Relaxed crystal structures

CaPtF6 (R-3), relaxed in optB86b-vdW:
{"group": "R-3", "cell": {"a": 5.161, "c": 14.886}, "sites": [["Ca", "3a", 0, 0, 0], ["Pt", "3b", 0, 0, 0.5], ["F", "18f", 0.0345, 0.3547, 0.2443]]}

Rb2GeBr2F4 (I4/mmm), relaxed in optB86b-vdW:
{"group": "I4/mmm", "cell": {"a": 7.066, "c": 8.899}, "sites": [["Rb", "4d", 0, 0.5, 0.25], ["Ge", "2a", 0, 0, 0], ["Br", "4e", 0, 0, 0.2808], ["F", "8i", 0.2584, 0, 0]]}

Rb2GeBr2F4 (I4/mmm), relaxed in optB86b-vdW:
{"group": "I4/mmm", "cell": {"a": 6.819, "c": 8.423}, "sites": [["Rb", "4d", 0, 0.5, 0.25], ["Ge", "2a", 0, 0, 0], ["Br", "4e", 0, 0, 0.2925], ["F", "8h", 0.1906, 0.1906, 0]]}

CaIn2F8 (C2/m), relaxed in optB86b-vdW:
{"group": "C2/m", "cell": {"a": 8.957, "b": 6.731, "c": 5.476, "beta": 102.98}, "sites": [["Ca", "2a", 0, 0, 0], ["In", "4i", 0.3197, 0, 0.5562], ["F", "4i", 0.1904, 0, 0.8166], ["F", "4i", 0.4376, 0, 0.2634], ["F", "8j", 0.1416, 0.1918, 0.3209]]}

CaIn2F8 (P21/c), relaxed in optB86b-vdW:
{"group": "P2_1/n", "cell": {"a": 11.007, "b": 5.265, "c": 5.733, "beta": 99.23}, "sites": [["Ca", "2a", 0, 0, 0], ["In", "4e", 0.2393, -0.0311, 0.5045], ["F", "4e", 0.1732, 0.2545, 0.2435], ["F", "4e", 0.3224, 0.6506, 0.7043], ["F", "4e", 0.0767, 0.8173, 0.3582], ["F", "4e", 0.3965, 0.1661, 0.6125]]}
